Relaxed structures from a DFT study of SF6 adsorbed on fluorinated monoclinic ZrO2(-111), with 18.0 F per nm²

They can include metastable forms and reference structures, such as a clean host or a free molecule. Learned potentials proposed many of the starting structures, and made any amorphous part.

A slab (F54O48SZr36), relaxed in r2SCAN+rVV10 with the first 48 atoms held:
139
Lattice="11.9703 0 0 -4.9808 11.1149 0 0 0 32" pbc="T T F"
F 9.416 1.998 5.005
F 3.769 5.708 5.004
F -1.879 9.416 5
F 6.556 1.361 5.582
F 0.907 5.067 5.582
F 7.224 8.771 5.582
F 2.499 2.95 5.812
F 8.819 6.657 5.812
F 3.168 10.36 5.813
F -0.054 2.424 5.918
F 6.268 6.127 5.92
F 0.618 9.832 5.919
F 1.662 0.015 6.116
F 7.983 3.722 6.116
F 2.332 7.427 6.116
F 10.669 0.321 6.457
F 5.018 4.027 6.457
F -0.633 7.733 6.457
Zr 9.733 2.516 6.792
Zr 4.082 6.221 6.792
Zr -1.568 9.925 6.79
O 4.276 0.652 6.855
O -1.375 4.358 6.854
O 4.945 8.062 6.856
Zr 6.382 0.217 7.083
Zr 0.731 3.923 7.081
Zr 7.05 7.628 7.082
Zr 3.832 2.529 7.253
Zr -1.818 6.235 7.253
Zr 4.502 9.94 7.253
F 8.421 0.907 7.529
F 2.77 4.612 7.528
F -2.88 8.319 7.529
Zr 0.495 0.382 7.725
Zr 6.815 4.087 7.724
Zr 1.165 7.793 7.724
F 1.828 2.098 7.913
F 8.149 5.802 7.914
F 2.499 9.507 7.915
O 5.924 2.207 7.965
O 0.273 5.912 7.965
O 6.593 9.617 7.966
O -0.662 2.122 8.224
O 5.658 5.827 8.225
O 0.008 9.533 8.225
O 8.57 3.279 8.473
O 2.92 6.984 8.473
O -2.73 10.69 8.473
O 3.851 2.964 9.197
O -1.799 6.671 9.198
O 4.521 10.373 9.203
O 6.658 0.242 9.517
O 1.004 3.946 9.51
O 7.324 7.652 9.515
O 0.223 0.288 9.84
O 6.544 3.992 9.84
O 0.894 7.7 9.839
Zr 5.556 2.02 10.127
Zr -0.093 5.725 10.124
Zr 6.227 9.43 10.13
O 4.252 0.462 10.31
Zr -0.285 2.362 10.336
O -1.4 4.166 10.306
Zr 6.036 6.066 10.337
O 4.923 7.872 10.318
Zr 0.387 9.773 10.339
Zr 8.607 3.541 10.542
Zr 2.956 7.245 10.544
Zr -2.693 10.95 10.544
O 9.72 1.735 10.564
O 4.069 5.442 10.56
O -1.578 9.146 10.567
Zr 2.768 3.885 10.747
Zr -2.88 7.587 10.75
Zr 8.421 0.176 10.757
O 1.778 1.91 11.032
O 8.098 5.611 11.033
O 2.451 9.316 11.038
O 7.32 1.956 11.375
O 1.667 5.664 11.364
O -3.978 9.368 11.369
O 4.474 2.941 11.678
O -1.173 6.636 11.681
O 5.148 10.348 11.696
O -0.259 2.62 12.405
O 6.061 6.308 12.406
O 0.423 10.035 12.406
O 2.668 0.088 12.657
O 8.992 3.788 12.653
O 3.331 7.483 12.657
O 2.397 3.698 12.901
O -3.251 7.391 12.899
O 3.074 11.1 12.912
F 0.181 0.108 12.96
F 6.5 3.798 12.97
F 0.846 7.509 12.969
Zr 1.512 1.821 13.141
Zr 7.83 5.518 13.147
Zr 2.181 9.225 13.149
F 5.538 1.288 13.345
F 6.229 8.669 13.338
F -0.097 4.98 13.358
Zr 4.488 3.369 13.625
Zr -1.159 7.066 13.625
Zr 5.176 10.773 13.641
Zr 7.589 1.972 13.784
Zr 1.944 5.683 13.8
Zr -3.7 9.378 13.797
O 9.697 1.535 14.029
O 4.046 5.248 14.023
O -1.59 8.95 13.998
Zr -1.416 3.381 14.098
Zr 4.908 7.088 14.098
Zr -0.742 10.796 14.103
F 3.293 1.88 14.431
F -2.351 5.575 14.43
F 3.984 9.268 14.412
F 0.348 2.183 14.755
F 6.665 5.886 14.759
F 1.013 9.583 14.76
F 8.38 3.461 14.961
F 2.739 7.174 14.973
F 6.583 10.301 15.03
F -2.882 10.858 14.976
F 5.815 2.957 15.069
F 0.184 6.645 15.065
F 7.342 0.828 15.27
F 1.776 4.529 15.296
F 8.135 8.204 15.285
F 4.564 0.196 15.89
F -1.097 3.894 15.888
F 5.238 7.614 15.883
F 4.465 10.88 16.565
F 11.155 1.114 17.062
F 9.074 1.829 17.329
S 9.898 0.597 17.855
F 5.737 10.47 18.346
F 8.632 0.071 18.613
F 10.34 1.412 19.116

A slab (F54O48SZr36), relaxed in r2SCAN+rVV10 with the first 48 atoms held:
139
Lattice="11.9703 0 0 -4.9808 11.1149 0 0 0 32" pbc="T T F"
F 9.416 1.998 5.005
F 3.769 5.708 5.004
F -1.879 9.416 5
F 6.556 1.361 5.582
F 0.907 5.067 5.582
F 7.224 8.771 5.582
F 2.499 2.95 5.812
F 8.819 6.657 5.812
F 3.168 10.36 5.813
F -0.054 2.424 5.918
F 6.268 6.127 5.92
F 0.618 9.832 5.919
F 1.662 0.015 6.116
F 7.983 3.722 6.116
F 2.332 7.427 6.116
F 10.669 0.321 6.457
F 5.018 4.027 6.457
F -0.633 7.733 6.457
Zr 9.733 2.516 6.792
Zr 4.082 6.221 6.792
Zr -1.568 9.925 6.79
O 4.276 0.652 6.855
O -1.375 4.358 6.854
O 4.945 8.062 6.856
Zr 6.382 0.217 7.083
Zr 0.731 3.923 7.081
Zr 7.05 7.628 7.082
Zr 3.832 2.529 7.253
Zr -1.818 6.235 7.253
Zr 4.502 9.94 7.253
F 8.421 0.907 7.529
F 2.77 4.612 7.528
F -2.88 8.319 7.529
Zr 0.495 0.382 7.725
Zr 6.815 4.087 7.724
Zr 1.165 7.793 7.724
F 1.828 2.098 7.913
F 8.149 5.802 7.914
F 2.499 9.507 7.915
O 5.924 2.207 7.965
O 0.273 5.912 7.965
O 6.593 9.617 7.966
O -0.662 2.122 8.224
O 5.658 5.827 8.225
O 0.008 9.533 8.225
O 8.57 3.279 8.473
O 2.92 6.984 8.473
O -2.73 10.69 8.473
O 3.851 2.964 9.197
O -1.799 6.671 9.198
O 4.521 10.373 9.203
O 6.658 0.242 9.517
O 1.004 3.946 9.511
O 7.325 7.652 9.515
O 0.223 0.288 9.84
O 6.544 3.992 9.84
O 0.894 7.7 9.839
Zr 5.556 2.02 10.127
Zr -0.093 5.724 10.124
Zr 6.227 9.43 10.13
O 4.252 0.462 10.31
Zr -0.285 2.362 10.336
O -1.399 4.166 10.307
Zr 6.036 6.066 10.337
O 4.923 7.872 10.318
Zr 0.387 9.772 10.339
Zr 8.607 3.54 10.542
Zr 2.956 7.245 10.544
Zr -2.693 10.95 10.544
O 9.72 1.735 10.564
O 4.069 5.442 10.56
O -1.578 9.146 10.567
Zr 2.768 3.885 10.747
Zr 8.421 0.176 10.756
Zr -2.88 7.587 10.75
O 1.778 1.91 11.032
O 8.098 5.611 11.034
O 2.451 9.316 11.038
O 7.32 1.956 11.374
O 1.667 5.664 11.365
O -3.978 9.368 11.369
O 4.474 2.94 11.678
O -1.173 6.636 11.681
O 5.149 10.348 11.695
O -0.259 2.619 12.405
O 6.061 6.308 12.406
O 0.423 10.035 12.407
O 2.669 0.089 12.657
O 8.992 3.788 12.654
O 3.332 7.484 12.657
O 2.397 3.698 12.902
O -3.251 7.39 12.899
O 3.074 11.099 12.912
F 0.181 0.108 12.96
F 6.5 3.797 12.97
F 0.846 7.509 12.97
Zr 1.512 1.821 13.141
Zr 7.83 5.517 13.148
Zr 2.181 9.224 13.15
F 5.537 1.288 13.346
F 6.229 8.669 13.339
F -0.097 4.98 13.359
Zr 4.487 3.369 13.626
Zr -1.159 7.066 13.625
Zr 5.177 10.772 13.64
Zr 7.589 1.971 13.785
Zr 1.944 5.683 13.801
Zr -3.7 9.377 13.799
O 9.697 1.533 14.031
O 4.046 5.248 14.023
O -1.59 8.949 13.997
Zr -1.416 3.38 14.099
Zr 4.908 7.088 14.099
Zr -0.741 10.796 14.103
F 3.293 1.88 14.432
F -2.351 5.574 14.431
F 3.985 9.269 14.412
F 0.348 2.182 14.755
F 6.665 5.886 14.76
F 1.013 9.582 14.761
F 8.38 3.459 14.962
F 2.739 7.175 14.972
F 6.584 10.302 15.03
F -2.881 10.857 14.976
F 5.815 2.957 15.069
F 0.184 6.644 15.066
F 7.342 0.827 15.27
F 1.777 4.528 15.297
F 8.136 8.203 15.287
F 4.564 0.195 15.89
F -1.099 3.891 15.889
F 5.238 7.615 15.884
F 4.464 10.874 16.562
F 11.15 1.113 17.057
F 9.068 1.809 17.36
S 9.907 0.576 17.858
F 5.761 10.448 18.32
F 8.654 0.029 18.623
F 10.359 1.375 19.125

A slab (F54O48SZr36), relaxed in r2SCAN+rVV10 with the first 48 atoms held:
139
Lattice="11.9703 0 0 -4.9808 11.1149 0 0 0 32" pbc="T T F"
F 9.416 1.998 5.005
F 3.769 5.708 5.004
F -1.879 9.416 5
F 6.556 1.361 5.582
F 0.907 5.067 5.582
F 7.224 8.771 5.582
F 2.499 2.95 5.812
F 8.819 6.657 5.812
F 3.168 10.36 5.813
F -0.054 2.424 5.918
F 6.268 6.127 5.92
F 0.618 9.832 5.919
F 1.662 0.015 6.116
F 7.983 3.722 6.116
F 2.332 7.427 6.116
F 10.669 0.321 6.457
F 5.018 4.027 6.457
F -0.633 7.733 6.457
Zr 9.733 2.516 6.792
Zr 4.082 6.221 6.792
Zr -1.568 9.925 6.79
O 4.276 0.652 6.855
O -1.375 4.358 6.854
O 4.945 8.062 6.856
Zr 6.382 0.217 7.083
Zr 0.731 3.923 7.081
Zr 7.05 7.628 7.082
Zr 3.832 2.529 7.253
Zr -1.818 6.235 7.253
Zr 4.502 9.94 7.253
F 8.421 0.907 7.529
F 2.77 4.612 7.528
F -2.88 8.319 7.529
Zr 0.495 0.382 7.725
Zr 6.815 4.087 7.724
Zr 1.165 7.793 7.724
F 1.828 2.098 7.913
F 8.149 5.802 7.914
F 2.499 9.507 7.915
O 5.924 2.207 7.965
O 0.273 5.912 7.965
O 6.593 9.617 7.966
O -0.662 2.122 8.224
O 5.658 5.827 8.225
O 0.008 9.533 8.225
O 8.57 3.279 8.473
O 2.92 6.984 8.473
O -2.73 10.69 8.473
O 3.851 2.964 9.197
O -1.799 6.671 9.198
O 4.521 10.373 9.203
O 6.658 0.241 9.517
O 1.004 3.945 9.51
O 7.324 7.652 9.515
O 0.223 0.288 9.841
O 6.544 3.992 9.84
O 0.894 7.7 9.839
Zr 5.556 2.02 10.127
Zr -0.093 5.724 10.124
Zr 6.227 9.43 10.131
O 4.252 0.462 10.31
Zr -0.285 2.362 10.336
O -1.4 4.166 10.307
Zr 6.036 6.066 10.336
O 4.922 7.872 10.319
Zr 0.387 9.773 10.339
Zr 8.607 3.54 10.542
Zr 2.955 7.244 10.544
Zr -2.693 10.95 10.544
O 9.72 1.735 10.564
O 4.069 5.442 10.559
O -1.578 9.146 10.566
Zr 2.768 3.885 10.747
Zr -2.88 7.587 10.749
Zr 8.421 0.176 10.758
O 1.778 1.91 11.031
O 8.098 5.611 11.033
O 2.452 9.316 11.037
O 7.32 1.956 11.374
O 1.666 5.663 11.363
O -3.978 9.368 11.369
O 4.475 2.94 11.678
O -1.173 6.635 11.681
O 5.148 10.347 11.698
O -0.258 2.622 12.404
O 6.06 6.308 12.405
O 0.422 10.035 12.405
O 2.667 0.087 12.657
O 8.99 3.788 12.655
O 3.328 7.478 12.657
O 2.398 3.698 12.901
O -3.25 7.391 12.898
O 3.074 11.098 12.914
F 0.18 0.11 12.959
F 6.501 3.798 12.971
F 0.845 7.509 12.97
Zr 1.512 1.822 13.14
Zr 7.829 5.519 13.145
Zr 2.18 9.223 13.147
F 5.538 1.288 13.347
F 6.231 8.668 13.338
F -0.098 4.98 13.36
Zr 4.488 3.368 13.626
Zr -1.159 7.064 13.626
Zr 5.178 10.77 13.643
Zr 7.591 1.972 13.783
Zr 1.944 5.683 13.8
Zr -3.698 9.378 13.797
O 9.699 1.533 14.024
O 4.047 5.248 14.025
O -1.587 8.949 13.996
Zr -1.417 3.38 14.1
Zr 4.908 7.087 14.097
Zr -0.741 10.796 14.104
F 3.293 1.879 14.43
F -2.353 5.573 14.431
F 3.985 9.259 14.403
F 0.349 2.184 14.754
F 6.665 5.886 14.759
F 1.015 9.585 14.76
F 8.387 3.451 14.968
F 2.74 7.171 14.974
F 6.593 10.298 15.027
F -2.877 10.855 14.978
F 5.814 2.961 15.07
F 0.183 6.645 15.067
F 7.342 0.835 15.273
F 1.776 4.528 15.296
F 8.141 8.202 15.285
F 4.566 0.197 15.89
F -1.098 3.892 15.89
F 5.241 7.618 15.881
F 4.451 10.841 16.499
F 11.099 1.132 16.989
F 9.016 1.661 17.523
S 9.961 0.444 17.831
F 5.918 10.334 18.097
F 3.829 10.864 18.634
F 10.475 1.148 19.13

A slab (F54O48SZr36), relaxed in r2SCAN+rVV10 with the first 48 atoms held:
139
Lattice="11.9703 0 0 -4.9808 11.1149 0 0 0 32" pbc="T T F"
F 9.416 1.998 5.005
F 3.769 5.708 5.004
F -1.879 9.416 5
F 6.556 1.361 5.582
F 0.907 5.067 5.582
F 7.224 8.771 5.582
F 2.499 2.95 5.812
F 8.819 6.657 5.812
F 3.168 10.36 5.813
F -0.054 2.424 5.918
F 6.268 6.127 5.92
F 0.618 9.832 5.919
F 1.662 0.015 6.116
F 7.983 3.722 6.116
F 2.332 7.427 6.116
F 10.669 0.321 6.457
F 5.018 4.027 6.457
F -0.633 7.733 6.457
Zr 9.733 2.516 6.792
Zr 4.082 6.221 6.792
Zr -1.568 9.925 6.79
O 4.276 0.652 6.855
O -1.375 4.358 6.854
O 4.945 8.062 6.856
Zr 6.382 0.217 7.083
Zr 0.731 3.923 7.081
Zr 7.05 7.628 7.082
Zr 3.832 2.529 7.253
Zr -1.818 6.235 7.253
Zr 4.502 9.94 7.253
F 8.421 0.907 7.529
F 2.77 4.612 7.528
F -2.88 8.319 7.529
Zr 0.495 0.382 7.725
Zr 6.815 4.087 7.724
Zr 1.165 7.793 7.724
F 1.828 2.098 7.913
F 8.149 5.802 7.914
F 2.499 9.507 7.915
O 5.924 2.207 7.965
O 0.273 5.912 7.965
O 6.593 9.617 7.966
O -0.662 2.122 8.224
O 5.658 5.827 8.225
O 0.008 9.533 8.225
O 8.57 3.279 8.473
O 2.92 6.984 8.473
O -2.73 10.69 8.473
O 3.851 2.964 9.197
O -1.799 6.671 9.198
O 4.521 10.373 9.203
O 6.658 0.242 9.517
O 1.004 3.946 9.51
O 7.324 7.652 9.515
O 0.223 0.288 9.84
O 6.544 3.992 9.84
O 0.894 7.7 9.839
Zr 5.556 2.02 10.127
Zr -0.093 5.724 10.124
Zr 6.227 9.43 10.13
O 4.252 0.462 10.31
Zr -0.285 2.362 10.336
O -1.4 4.166 10.306
Zr 6.036 6.066 10.337
O 4.923 7.872 10.318
Zr 0.387 9.773 10.339
Zr 8.607 3.54 10.542
Zr 2.955 7.245 10.544
Zr -2.693 10.95 10.544
O 9.72 1.735 10.564
O 4.069 5.442 10.56
O -1.578 9.146 10.566
Zr 2.768 3.885 10.747
Zr -2.88 7.587 10.75
Zr 8.421 0.176 10.757
O 1.778 1.91 11.032
O 8.098 5.611 11.033
O 2.452 9.316 11.038
O 7.32 1.956 11.375
O 1.667 5.664 11.364
O -3.978 9.368 11.369
O 4.475 2.941 11.678
O -1.173 6.636 11.681
O 5.148 10.348 11.696
O -0.259 2.62 12.405
O 6.061 6.308 12.406
O 0.423 10.034 12.406
O 2.667 0.087 12.657
O 8.991 3.788 12.654
O 3.33 7.482 12.657
O 2.397 3.698 12.901
O -3.251 7.391 12.898
O 3.074 11.099 12.912
F 0.181 0.108 12.96
F 6.5 3.798 12.97
F 0.846 7.509 12.969
Zr 1.512 1.821 13.141
Zr 7.83 5.518 13.146
Zr 2.181 9.224 13.149
F 5.538 1.288 13.345
F 6.229 8.669 13.338
F -0.097 4.98 13.358
Zr 4.487 3.369 13.625
Zr -1.159 7.066 13.625
Zr 5.176 10.772 13.641
Zr 7.589 1.971 13.784
Zr 1.944 5.683 13.8
Zr -3.699 9.378 13.797
O 9.697 1.534 14.029
O 4.046 5.248 14.024
O -1.589 8.949 13.997
Zr -1.417 3.381 14.099
Zr 4.908 7.087 14.098
Zr -0.742 10.796 14.103
F 3.293 1.88 14.431
F -2.351 5.574 14.43
F 3.985 9.267 14.411
F 0.348 2.183 14.755
F 6.665 5.886 14.759
F 1.013 9.583 14.76
F 8.381 3.459 14.962
F 2.739 7.174 14.973
F 6.584 10.3 15.029
F -2.881 10.857 14.976
F 5.814 2.957 15.069
F 0.184 6.645 15.066
F 7.341 0.829 15.27
F 1.776 4.529 15.296
F 8.136 8.203 15.285
F 4.564 0.195 15.89
F -1.098 3.893 15.889
F 5.238 7.614 15.883
F 4.46 10.874 16.554
F 11.145 1.116 17.049
F 9.062 1.807 17.354
S 9.903 0.576 17.85
F 5.759 10.449 18.311
F 8.652 0.026 18.616
F 10.355 1.375 19.118
